Relaxed structures: Fm-3m NiSi2(111) on F-43m BAs(111)A

3 cells of NiSi2(111) on 4 of BAs(111)A, with [11-2] along [10-1]; the film is strained by +2.7% and +2.7% in the plane and −1.5% along its normal. The learned potential PET-MAD placed the film on the substrate, for up to three pairs of terminations. DFT then relaxed up to 6 Å on each side of the interface, with the rest of the substrate held and the rest of the film rigid, and the same atoms of each slab alone.

The interface (32 As, 32 B, 12 Ni and 24 Si atoms), relaxed in r2SCAN+rVV10:
100
Lattice="6.7606 0 0 3.3803 5.8548 0 0 0 48" pbc="T T F"
As 1.729 0.989 7.182
As 5.045 1.001 7.182
As 3.383 3.866 7.183
B 3.382 1.95 8.172
B 6.767 1.071 8.353
B 4.311 5.318 8.356
B 9.213 5.317 8.354
As 6.762 1.909 10.242
As 3.379 1.951 10.216
As 5.034 4.903 10.242
As 8.489 4.901 10.242
B 3.38 0.003 10.9
B 1.695 2.923 10.901
B 5.065 2.924 10.9
B 0 0 11.055
As 0 0 13.015
As 3.38 0 13.015
As 1.69 2.927 13.015
As 5.07 2.927 13.015
B 1.69 0.976 13.706
B 5.07 0.976 13.706
B 3.38 3.903 13.706
B 6.761 3.903 13.706
As 1.69 0.976 15.775
As 5.07 0.976 15.775
As 3.38 3.903 15.775
As 6.761 3.903 15.775
B 3.38 1.952 16.465
B 6.761 1.952 16.465
B 5.07 4.879 16.465
B 8.451 4.879 16.465
As 3.38 1.952 18.535
As 6.761 1.952 18.535
As 5.07 4.879 18.535
As 8.451 4.879 18.535
B 0 0 19.226
B 3.38 0 19.226
B 1.69 2.927 19.226
B 5.07 2.927 19.226
As 0 0 21.295
As 3.38 0 21.295
As 1.69 2.927 21.295
As 5.07 2.927 21.295
B 1.69 0.976 21.985
B 5.07 0.976 21.985
B 3.38 3.903 21.985
B 6.761 3.903 21.985
As 6.776 3.912 24.034
As 1.683 0.978 24.061
As 5.063 0.974 24.064
As 3.378 3.894 24.058
B 6.744 1.977 24.721
B 5.083 4.863 24.698
B 3.373 1.945 24.763
B 8.459 4.877 24.767
As 5.089 4.859 26.747
As 6.736 2 26.789
As 3.354 1.935 26.855
As 8.47 4.874 26.864
B 0.041 0.033 27.374
B 6.772 5.826 27.513
B 5.016 2.935 27.564
B 8.438 2.931 27.556
As 0.586 0.281 29.309
Si 8.201 2.541 29.544
Si 6.394 5.725 29.516
Si 4.885 3.025 29.647
Ni 3.329 1.824 30.862
Ni 6.652 3.779 30.872
Ni 3.224 5.578 31.314
Si 5.549 1.726 31.682
Si 8.855 3.674 31.669
Si 5.514 5.681 31.783
Si 3.272 1.721 33.168
Si 6.646 3.649 33.174
Si 3.232 5.579 33.452
Ni 5.494 1.736 34.066
Ni 2.1 3.593 34.076
Ni 5.542 5.609 34.09
Si 0.994 1.694 34.772
Si 4.374 3.646 34.765
Si 7.763 5.595 34.76
Si 5.503 1.685 36.378
Si 2.123 3.636 36.378
Si 5.503 5.588 36.378
Ni 0.995 1.686 37.086
Ni 4.376 3.638 37.086
Ni 7.756 5.589 37.086
Si 3.25 1.685 37.837
Si 6.63 3.636 37.837
Si 3.25 5.588 37.837
Si 0.992 1.691 39.447
Si 4.373 3.642 39.447
Si 7.753 5.594 39.447
Ni 3.245 1.692 40.117
Ni 6.625 3.644 40.117
Ni 3.245 5.595 40.117
Si 5.5 1.692 40.846
Si 2.12 3.644 40.846
Si 5.5 5.596 40.846

The strained slab of Fm-3m NiSi2(111) alone (12 Ni and 24 Si atoms), relaxed in r2SCAN+rVV10:
36
Lattice="6.7606 0 0 3.3803 5.8548 0 0 0 24" pbc="T T F"
Si 0.998 1.691 6.748
Si 4.378 3.642 6.748
Si 7.758 5.594 6.748
Ni 3.253 1.688 7.446
Ni 6.633 3.64 7.446
Ni 3.253 5.591 7.446
Si 5.506 1.688 8.105
Si 2.126 3.64 8.105
Si 5.506 5.591 8.105
Si 3.255 1.686 9.72
Si 6.635 3.638 9.72
Si 3.255 5.589 9.72
Ni 5.508 1.686 10.461
Ni 2.128 3.638 10.461
Ni 5.508 5.589 10.461
Si 1 1.688 11.203
Si 4.38 3.64 11.203
Si 7.76 5.592 11.203
Si 5.505 1.693 12.798
Si 2.124 3.645 12.798
Si 5.505 5.596 12.798
Ni 0.997 1.695 13.506
Ni 4.377 3.646 13.506
Ni 7.757 5.598 13.506
Si 3.252 1.693 14.258
Si 6.632 3.645 14.258
Si 3.252 5.597 14.258
Si 0.994 1.699 15.868
Si 4.374 3.651 15.868
Si 7.754 5.603 15.868
Ni 3.246 1.7 16.537
Ni 6.627 3.652 16.537
Ni 3.247 5.604 16.537
Si 5.501 1.701 17.267
Si 2.121 3.653 17.267
Si 5.501 5.604 17.267

The interface (32 As, 32 B, 12 Ni and 24 Si atoms), relaxed in r2SCAN+rVV10:
100
Lattice="6.7606 0 0 3.3803 5.8548 0 0 0 46.08" pbc="T T F"
B 6.76 1.955 6.507
As 3.384 3.907 6.976
As 1.657 1.001 7.262
As 5.11 0.999 7.257
As 6.763 3.866 7.264
B 3.383 2.045 7.858
B 4.994 4.836 7.859
B 8.534 4.835 7.857
B 6.766 1.957 8.261
As 3.384 1.963 9.99
As 5.066 4.878 9.991
As 8.46 4.877 9.99
As 6.762 1.953 10.199
B 3.382 0.001 10.691
B 1.716 2.942 10.737
B 5.048 2.944 10.737
B 3.382 5.826 10.738
As 0 0 12.794
As 3.38 0 12.794
As 1.69 2.927 12.794
As 5.07 2.927 12.794
B 1.69 0.976 13.485
B 5.07 0.976 13.485
B 3.38 3.903 13.485
B 6.761 3.903 13.485
As 1.69 0.976 15.554
As 5.07 0.976 15.554
As 3.38 3.903 15.554
As 6.761 3.903 15.554
B 3.38 1.952 16.244
B 6.761 1.952 16.244
B 5.07 4.879 16.244
B 8.451 4.879 16.244
As 3.38 1.952 18.314
As 6.761 1.952 18.314
As 5.07 4.879 18.314
As 8.451 4.879 18.314
B 0 0 19.004
B 3.38 0 19.004
B 1.69 2.927 19.004
B 5.07 2.927 19.004
As 0 0 21.074
As 3.38 0 21.074
As 1.69 2.927 21.074
As 5.07 2.927 21.074
B 1.69 0.976 21.764
B 5.07 0.976 21.764
B 3.38 3.903 21.764
B 6.761 3.903 21.764
As 5.088 0.985 23.837
As 3.365 3.892 23.811
As 6.754 3.894 23.839
As 1.697 0.978 23.853
B 3.405 1.948 24.529
B 5.045 4.864 24.487
B 8.442 4.889 24.491
B 6.774 1.949 24.603
As 4.957 4.92 26.511
As 8.454 4.947 26.519
As 3.436 1.966 26.603
As 6.817 2.123 26.769
B 6.663 5.848 27.236
B 1.859 3.074 27.29
B 5.04 3.063 27.436
Si 6.146 1.379 29.122
Si 2.583 3.379 29.174
Si 6.219 5.437 29.169
Ni 4.971 3.366 29.623
Ni 1.585 1.418 30.023
Ni 8.407 5.381 30.03
Si 3.851 1.472 30.537
Si 7.204 3.407 30.519
Si 3.897 5.295 30.485
Si 4.978 3.385 32.029
Si 1.596 1.429 32.238
Si 8.368 5.348 32.242
Ni 3.86 1.468 32.899
Ni 7.199 3.386 32.883
Ni 3.882 5.302 32.893
Si 6.112 1.426 33.616
Si 2.713 3.393 33.62
Si 6.114 5.348 33.622
Si 3.847 1.449 35.223
Si 7.227 3.401 35.223
Si 3.847 5.352 35.223
Ni 6.1 1.451 35.931
Ni 2.72 3.402 35.931
Ni 6.1 5.354 35.931
Si 1.594 1.449 36.682
Si 4.974 3.401 36.682
Si 8.355 5.353 36.682
Si 6.097 1.455 38.292
Si 2.717 3.407 38.292
Si 6.097 5.359 38.292
Ni 1.589 1.456 38.962
Ni 4.969 3.408 38.962
Ni 8.35 5.36 38.962
Si 3.844 1.457 39.691
Si 7.224 3.409 39.691
Si 3.844 5.36 39.691
